Relaxed surfaces of WDy6O12 (R-3)

Miller indices refer to the conventional cell with roughly a = 9.8 Å, c = 9.4 Å. A slab's termination, or an adsorbate's site, needn't be the most stable one. Unless it was free, the lattice is the bulk crystal's, which may come from another functional.

A (3-1-21) slab (24 Dy, 48 O and 4 W atoms), relaxed in r2SCAN:
76
Lattice="6.4298 0 0 2.8987 13.1704 0 0 0 26.6758" pbc="T T F"
O 6.443 11.283 7.708
O 3.103 12.984 7.871
O 3.236 1.956 7.963
O 3.067 9.512 8.092
O 6.868 3.92 8.33
Dy 4.431 0.047 8.447
O 2.8 5.259 8.448
Dy 4.408 11.267 8.458
Dy 4.491 3.536 8.689
Dy 1.206 1.502 8.821
Dy 3.94 7.696 8.868
Dy 7.501 9.782 8.889
O 7.887 7.365 9.023
W 7.5 5.519 9.059
O 5.597 5.994 9.156
O 5.421 9.265 9.438
O 5.443 1.732 9.543
O 5.29 12.954 9.687
O 8.054 11.668 10.069
O 4.161 3.767 10.801
O 1.226 5.228 10.835
O 3.939 7.554 10.995
O 1.211 1.967 11.072
O 7.794 9.384 11.351
O 3.752 10.78 11.544
Dy 5.098 5.627 11.571
Dy 5.483 2.06 11.711
Dy 5.453 9.234 11.668
Dy 2.042 0.021 11.848
W 8.411 11.23 11.86
Dy 2.012 7.235 11.993
Dy 2.306 3.519 12.135
O 6.462 11.463 12.302
O 8.927 13.001 12.272
O 6.281 7.215 12.522
O 3.488 1.66 12.564
O 3.266 5.504 12.789
O 6.249 3.982 12.882
O 8.544 10.816 13.794
O 5.096 9.294 13.887
O 4.874 13.139 14.111
O 2.082 7.583 14.154
O 5.865 1.797 14.404
O 1.9 3.335 14.374
Dy 6.057 11.279 14.541
Dy 6.35 7.563 14.682
Dy 3.422 1.607 14.828
W 6.381 3.568 14.816
Dy 2.909 5.564 15.007
Dy 2.879 12.738 14.964
O 4.61 4.018 15.132
Dy 3.265 9.171 15.105
O 6.998 5.415 15.325
O 7.151 12.831 15.604
O 4.424 7.244 15.681
O 7.137 9.57 15.841
O 4.201 11.032 15.875
O 6.738 3.13 16.607
O 3.073 1.845 16.988
O 2.919 13.066 17.133
O 2.942 5.533 17.238
O 2.765 8.805 17.52
W 7.292 9.28 17.617
O 6.905 7.433 17.653
Dy 7.291 5.016 17.787
Dy 4.422 7.102 17.808
Dy 4.258 0.125 17.855
Dy 3.871 11.262 17.987
Dy 1.033 1.581 18.229
Dy 3.954 3.531 18.217
O 5.563 9.539 18.227
O 7.924 10.879 18.346
O 5.295 5.286 18.584
O 5.126 12.842 18.712
O 5.259 1.814 18.805
O 1.919 3.515 18.968

A (0001) slab (24 Dy, 48 O and 4 W atoms), relaxed in r2SCAN:
76
Lattice="9.7525 0 0 4.8762 8.4459 0 0 0 26.7468" pbc="T T F"
O 1.629 0.368 7.782
O 8.62 1.227 7.782
O 4.38 6.852 7.782
O 10.971 4.093 8.1
O 7.812 5.343 8.1
O 10.474 7.455 8.1
W 0 0 8.612
Dy 8.931 3.511 8.569
Dy 11.998 5.979 8.569
Dy 8.328 7.401 8.569
Dy 6.394 0.907 8.987
Dy 2.464 2.455 8.987
Dy 5.77 5.084 8.987
O 4.104 0.997 9.281
O 6.837 3.056 9.281
O 3.687 4.394 9.281
O 10.25 1.591 9.808
O 6.006 7.219 9.808
O 13.002 8.081 9.808
O 9.166 4.104 10.774
O 11.368 5.886 10.774
O 8.724 6.902 10.774
O 6.116 1.168 11.182
O 2.83 2.565 11.182
O 5.683 4.712 11.182
Dy 4.019 0.694 11.567
Dy 7.142 3.133 11.567
Dy 3.468 4.618 11.567
W 9.752 5.631 11.865
Dy 10.554 2.139 12.025
Dy 6.328 6.682 12.025
Dy 12.375 8.071 12.025
O 2.02 0.3 12.446
O 8.482 1.599 12.446
O 4.127 6.547 12.446
O 10.798 4.4 12.885
O 8.164 5.34 12.885
O 10.295 7.151 12.885
O 4.333 1.295 13.862
O 6.465 3.105 13.862
O 3.831 4.046 13.862
O 10.502 1.899 14.301
O 6.146 6.847 14.301
O 12.609 8.145 14.301
Dy 2.253 0.375 14.722
Dy 8.301 1.764 14.722
Dy 4.074 6.307 14.722
W 4.876 2.815 14.882
Dy 11.161 3.827 15.18
Dy 7.487 5.313 15.18
Dy 10.61 7.752 15.18
O 8.946 3.734 15.565
O 11.799 5.881 15.565
O 8.513 7.278 15.565
O 5.905 1.544 15.973
O 3.261 2.56 15.973
O 5.463 4.342 15.973
O 1.627 0.365 16.939
O 8.623 1.226 16.939
O 4.379 6.855 16.939
O 10.941 4.052 17.466
O 7.791 5.39 17.466
O 10.525 7.449 17.466
Dy 8.859 3.362 17.76
Dy 12.164 5.991 17.76
Dy 8.234 7.539 17.76
W 0 0 18.135
Dy 6.301 1.044 18.178
Dy 2.63 2.467 18.178
Dy 5.697 4.935 18.178
O 4.155 0.991 18.647
O 6.817 3.102 18.647
O 3.657 4.352 18.647
O 10.248 1.594 18.965
O 6.009 7.219 18.965
O 13 8.078 18.965

A (11-20) slab (18 Dy, 36 O and 3 W atoms), relaxed in r2SCAN:
57
Lattice="6.4298 0 0 -1.9325 8.1563 0 0 0 29.652" pbc="T T F"
O 3.242 1.064 7.884
Dy 0.411 7.215 7.878
O -0.57 5.326 8.614
O 2.247 6.688 8.634
Dy 5.215 0.506 8.791
O -0.366 2.588 8.908
O 0.966 0.094 9.079
Dy 1.908 2.313 9.184
O 3.67 3.79 9.516
W 5.446 4.114 9.921
O 0.971 4.165 10.502
Dy 2.528 5.847 10.712
O 3.352 8.048 10.797
O 2.236 1.541 11.118
O 4.852 5.563 11.115
Dy -0.956 7.792 11.449
O 5.311 3.004 11.627
O 1.062 7.178 11.927
Dy 4.154 1.007 12.29
Dy 1.237 3.075 12.532
O 2.46 5.014 12.775
O 0.247 1.04 13.217
Dy 4.473 4.367 13.349
O 3.169 2.471 13.581
O -1.341 6.648 13.766
Dy 1.046 6.247 13.968
O 0.162 4.178 14.068
O 2.648 7.969 14.28
W 0 0 14.826
O 1.849 0.187 15.372
O 4.335 3.978 15.584
Dy 3.451 1.909 15.684
O 5.839 1.508 15.886
O 1.328 5.685 16.071
Dy 0.024 3.789 16.303
O 4.25 7.117 16.435
O 2.038 3.143 16.877
Dy 3.26 5.082 17.12
Dy 0.344 7.149 17.362
O 3.435 0.978 17.725
O -0.813 5.152 18.025
Dy 5.453 0.364 18.203
O -0.354 2.593 18.537
O 2.262 6.615 18.534
O 1.146 0.109 18.855
Dy 1.969 2.31 18.94
O 3.526 3.991 19.15
W -0.948 4.042 19.731
O 0.827 4.366 20.136
Dy 2.589 5.844 20.468
O 3.531 8.062 20.573
O 4.864 5.568 20.744
Dy -0.718 7.65 20.861
O 2.25 1.468 21.018
O 5.068 2.83 21.038
Dy 4.086 0.941 21.774
O 1.256 7.092 21.768

A (10-10) slab (24 Dy, 48 O and 4 W atoms), relaxed in r2SCAN:
76
Lattice="9.314 0 0 0 9.7525 0 0 0 26.3313" pbc="T T F"
O 6.554 5.867 7.567
O 3.6 8.213 7.827
O 5.275 0.591 7.94
Dy 5.677 8.147 7.905
O 0.804 0.489 7.951
Dy 3.058 0.601 8.38
Dy 0.251 2.479 8.597
O 7.318 3.411 8.624
O 2.408 2.661 8.651
W 6.338 4.938 9.096
O 0.767 6.895 9.237
Dy 9.207 8.904 9.488
O 5.166 6.507 9.559
Dy 2.903 7.213 9.568
O 6.873 8.872 9.578
Dy 6.303 1.409 9.683
O 5.082 3.814 9.912
O 8.592 1.247 10.103
O 2.073 9.225 10.252
O 0.612 3.615 10.519
O 7.358 5.446 10.517
O 4.137 1.047 10.56
Dy 2.874 3.365 10.651
O 2.519 5.548 10.892
Dy 0.3 5.746 11.023
Dy 6.406 7.539 11.373
O 8.663 7.759 11.472
O 4.11 8.15 11.529
W 3.091 0.051 11.849
O 6.704 1.969 11.91
O 1.984 1.578 12.04
Dy 9.023 2.242 12.006
Dy 5.998 3.986 12.504
O 3.796 4.01 12.668
Dy 3.383 6.241 12.822
O 5.65 6.096 12.937
O 8.273 4.267 13.004
O 2.027 8.722 13.015
O 4.146 0.61 13.327
O 1.078 5.906 13.316
O 6.768 8.533 13.394
Dy 9.036 8.388 13.509
O 8.622 0.866 13.663
Dy 6.421 0.891 13.827
Dy 3.396 2.634 14.326
O 1.121 3.299 14.291
O 5.714 2.907 14.421
W 0.014 4.825 14.482
O 8.308 6.478 14.802
O 3.756 6.87 14.859
Dy 6.013 7.09 14.959
Dy 2.804 8.882 15.309
O 0.586 9.08 15.439
Dy 0.231 1.511 15.68
O 2.492 1.261 15.812
O 8.282 3.83 15.771
O 5.061 9.182 15.814
O 1.032 5.404 16.079
O 3.826 3.629 16.228
O 7.337 1.062 16.42
Dy 6.116 3.468 16.648
Dy 3.212 5.725 16.843
O 5.546 5.757 16.753
Dy 0.201 7.415 16.764
O 7.253 8.121 16.772
O 2.338 7.733 17.094
W 6.081 9.691 17.236
O 5.1 1.465 17.707
O 0.697 2.215 17.68
Dy 2.854 2.397 17.734
Dy 0.047 4.276 17.951
O 7.144 4.285 18.391
O 2.301 4.387 18.381
Dy 6.741 6.481 18.426
O 8.819 6.416 18.504
O 5.865 8.762 18.764

A (14-50) slab (36 Dy, 72 O and 6 W atoms), relaxed in r2SCAN:
114
Lattice="9.314 0 0 3.1047 14.8971 0 0 0 26.9387" pbc="T T F"
O 6.867 1.026 7.515
O 3.419 9.796 7.707
Dy 8.889 1.292 8.059
O 3.696 7.058 8.137
Dy 5.835 2.746 8.532
O 3.62 2.817 8.537
Dy 2.665 11.844 8.515
O 9.923 12.21 8.452
O 11.797 14.284 8.829
O 7.081 14.1 8.923
Dy 9.281 14.266 8.935
W 3.138 8.539 8.998
Dy 3.336 4.914 9.12
O 8.084 2.917 9.24
O 5.484 4.699 9.299
O 7.023 10.574 9.481
O 1.081 4.397 9.786
O 1.825 7.429 9.81
O 11.345 10.088 9.76
Dy 3.292 1.045 9.925
O 0.939 1.6 9.914
O 5.588 1.25 10.029
Dy 9.133 10.858 9.968
Dy 6.131 12.438 10.224
O 6.98 6.994 10.333
O 3.75 12.345 10.289
Dy 9.076 6.76 10.447
O 4.255 8.709 10.416
W 9.307 3.238 10.731
O 8.772 8.931 10.885
Dy 6.537 9.01 10.943
Dy 3.246 14.527 11.007
O 8.183 12.529 11.143
O 3.627 5.124 11.224
O 5.472 14.337 11.233
O 8.252 4.658 11.335
Dy 5.963 5.361 11.302
O 10.331 14.005 11.538
O 8.325 1.819 11.753
Dy 3.295 10.664 11.771
O 5.537 10.858 11.846
O 3.759 1.667 12.036
O 10.348 11.28 12.034
Dy 2.851 7.004 12.137
Dy 6.039 1.409 12.205
O 1.035 3.363 12.349
O 9.892 7.008 12.406
O 5.595 3.608 12.662
O 5.095 7.116 12.737
W 9.321 12.841 12.683
Dy 3.347 3.613 12.96
O 2.506 8.968 13.008
Dy 9.512 9.236 12.975
O 8.253 14.318 13.217
O 3.677 14.668 13.197
Dy 2.857 0.074 13.269
O 7.206 8.739 13.269
Dy 9.561 5.246 13.67
O 2.533 5.549 13.741
O 7.27 5.9 13.722
O 8.318 11.479 13.67
O 3.704 11.25 13.931
Dy 9.072 1.707 13.979
Dy 6.012 10.981 13.964
O 10.428 13.102 14.202
O 6.824 1.712 14.276
W 6.203 7.376 14.256
O 5.631 13.21 14.533
O 2.07 1.957 14.59
Dy 6.38 3.911 14.733
Dy 3.359 13.213 14.802
O 8.659 3.653 14.902
O 5.176 8.938 14.905
O 9.986 9.36 15.092
O 4.093 3.501 15.186
Dy 2.914 9.553 15.168
O 5.192 6.212 15.401
O 4.166 0.663 15.604
Dy 9.561 14.857 15.637
O 8.791 0.196 15.715
O 10.051 5.881 15.706
O 7.341 7.688 15.795
Dy 2.964 5.691 15.932
Dy 8.987 11.207 15.996
O 6.751 11.287 16.054
W 3.112 2.082 16.208
O 11.269 11.508 16.523
Dy 6.448 13.458 16.492
O 2.459 7.872 16.649
O 8.543 13.223 16.606
Dy 9.393 7.78 16.715
O 6.83 4.07 16.91
O 2.166 3.72 17.025
Dy 9.127 4.275 17.014
Dy 6.39 9.359 16.971
O 4.384 12.789 17.129
O 2.024 0.924 17.152
O 4.179 10.13 17.178
O 8.5 9.644 17.458
O 6.934 0.621 17.64
O 4.335 2.403 17.699
Dy 9.083 0.406 17.818
W 3.071 11.679 17.941
Dy 6.243 5.951 18.003
O 8.442 6.118 18.016
O 3.726 5.933 18.11
O 8.798 2.504 18.401
Dy 6.584 2.575 18.406
Dy 3.544 8.374 18.424
O 5.6 8.007 18.486
O 11.827 13.159 18.802
Dy 3.529 4.029 18.88
O 2.79 10.421 19.232
O 5.552 4.295 19.424

A (01-12) slab (18 Dy, 36 O and 3 W atoms), relaxed in r2SCAN:
57
Lattice="6.4298 0 0 0 9.7525 0 0 0 28.4718" pbc="T T F"
O 0.907 8.533 7.685
Dy 0.749 0.681 8.524
O 4.935 1.104 8.733
O 0.887 2.722 9.237
Dy 0.086 7.398 9.183
O 4.326 8.108 9.254
O 2.528 0.487 10.001
Dy 5.4 3.395 9.966
O 5.637 5.612 10.138
W 4.36 0.034 10.15
O 3.329 4.254 10.228
O 6.34 9.334 10.343
Dy 3.583 6.339 10.625
O 1.494 6.968 10.88
Dy 2.142 2.672 11.042
O 4.628 1.592 11.29
O 3.878 8.703 11.732
O 0.221 3.645 11.763
Dy 1.558 8.986 12.016
Dy 0.137 5.762 12.25
O 1.262 1.297 12.644
O 4.237 5.942 12.734
O 3.321 3.292 13.185
O 0.126 7.748 13.227
Dy 5.764 2.277 13.279
O 1.725 5.46 13.915
Dy 4.533 8.296 13.947
O 2.41 9 14.125
W 3.531 4.876 14.236
O 4.652 0.753 14.347
Dy 2.529 1.457 14.524
O 5.337 4.293 14.557
O 0.507 2.005 15.244
Dy 1.298 7.475 15.192
O 3.741 6.461 15.287
O 2.826 3.811 15.737
O 5.8 8.455 15.827
Dy 0.496 3.991 16.222
Dy 5.504 0.766 16.455
O 3.184 1.05 16.74
O 0.412 6.107 16.708
O 2.434 8.16 17.182
Dy 4.921 7.08 17.43
O 5.568 2.784 17.592
Dy 3.479 3.414 17.846
O 0.722 0.419 18.129
O 3.733 5.498 18.244
O 1.425 4.14 18.334
W 2.702 9.718 18.322
Dy 1.662 6.358 18.505
O 4.534 9.266 18.471
O 2.736 1.644 19.218
O 6.175 7.031 19.235
Dy 0.547 2.355 19.289
O 2.127 8.648 19.739
Dy 6.314 9.072 19.948
O 6.155 1.219 20.787

A (32-51) slab (36 Dy, 72 O and 6 W atoms), relaxed in r2SCAN:
114
Lattice="6.4298 0 0 1.5986 20.9656 0 0 0 27.8264" pbc="T T F"
Dy 3.889 19.396 7.847
O 2.915 17.345 8.006
O 3.188 0.385 8.324
O 1.694 14.859 8.384
O 5.685 18.713 8.55
Dy 1.765 9.807 8.654
O 2.573 11.692 8.936
O 3.745 9.091 8.965
Dy 6.762 20.605 9.075
W 2.657 16.053 9.27
O 2.522 20.089 9.286
O 5.431 13.168 9.625
O 6.045 1.58 9.748
Dy 6.864 6.197 9.75
O 4.458 15.976 9.721
Dy 1.877 1.304 9.909
Dy 4.488 11.223 9.87
O 5.8 4.295 9.986
O 6.644 10.684 9.953
Dy 1.1 12.977 9.974
O 1.359 8.206 10.072
O 2.303 5.614 10.333
O 1.705 17.129 10.447
Dy 5.866 17.575 10.484
O 3.651 2.599 10.587
Dy 3.462 7.57 10.702
O 2.545 14.621 10.747
O 6.782 19.613 10.923
W 5.411 2.86 11.065
O 5.606 7.043 11.189
Dy 4.76 14.323 11.409
Dy 2.498 19.225 11.506
O 2.173 0.125 11.633
O 0.945 2.82 11.628
O 4.206 9.554 11.63
Dy 6.499 9.196 11.699
O 3.889 12.186 11.88
O 4.483 18.463 11.925
O 6.813 13.427 12.092
Dy 2.524 4.437 12.246
O 5.964 16.169 12.205
O 5.278 1.45 12.5
O 4.83 4.027 12.519
O 1.812 10.475 12.532
Dy 1.55 15.341 12.606
O 3.382 6.547 12.698
Dy 5.721 20.34 12.687
W 3.548 10.764 13.061
O 3.716 15.082 13.265
Dy 1.217 1.311 13.361
Dy 5.492 6.116 13.363
O 2.14 17.542 13.352
O 1.685 20.141 13.433
O 6.817 8.008 13.521
O 5.494 10.711 13.534
O 1.086 5.377 13.732
Dy 4.545 17.089 13.754
O 2.445 3.12 14.094
Dy 7.014 12.373 14.073
O 3.143 0.488 14.305
O 6.065 18.751 14.292
O 3.445 9.322 14.394
Dy 4.469 2.38 14.464
Dy 2.314 7.185 14.466
O 2.989 11.921 14.475
O 1.414 14.38 14.561
W 1.582 18.698 14.765
O 0.15 1.95 15.128
Dy 5.838 9.122 15.14
Dy 3.58 14.122 15.22
O 5.131 4.47 15.307
O 4.683 7.046 15.326
O 3.318 18.987 15.294
Dy 1.007 4.059 15.58
O 5.596 13.293 15.622
O 4.747 16.035 15.734
O 7.076 10.999 15.901
O 7.671 17.276 15.947
Dy 5.06 20.267 16.128
O 2.586 5.676 16.198
O 1.358 8.372 16.193
O 7.354 19.908 16.196
Dy 2.632 10.237 16.32
Dy 6.8 15.139 16.417
O 4.355 1.454 16.637
W 4.55 5.636 16.762
O 4.778 9.849 16.903
Dy 6.499 0.927 17.124
O 2.585 14.841 17.079
O 6.31 5.897 17.24
Dy 5.694 11.888 17.342
O 3.425 12.333 17.38
O 1.229 2.882 17.493
O 2.172 0.291 17.754
O 4.161 4.202 17.841
Dy 1.654 7.192 17.917
Dy 4.03 16.485 17.853
O 4.915 18.778 17.874
Dy 7.072 18.24 17.956
Dy 3.097 2.299 18.077
O 3.916 6.917 18.079
O 7.101 13.486 18.105
O 6.128 16.294 18.201
O 2.608 9.373 18.54
W 2.472 13.409 18.557
Dy 4.798 8.857 18.752
O 2.557 17.771 18.891
O 7.814 20.371 18.861
Dy 3.364 19.655 19.172
O 5.875 10.75 19.276
O 3.436 14.604 19.443
O 6.773 8.112 19.502
O 2.215 12.117 19.821
Dy 1.241 10.066 19.979
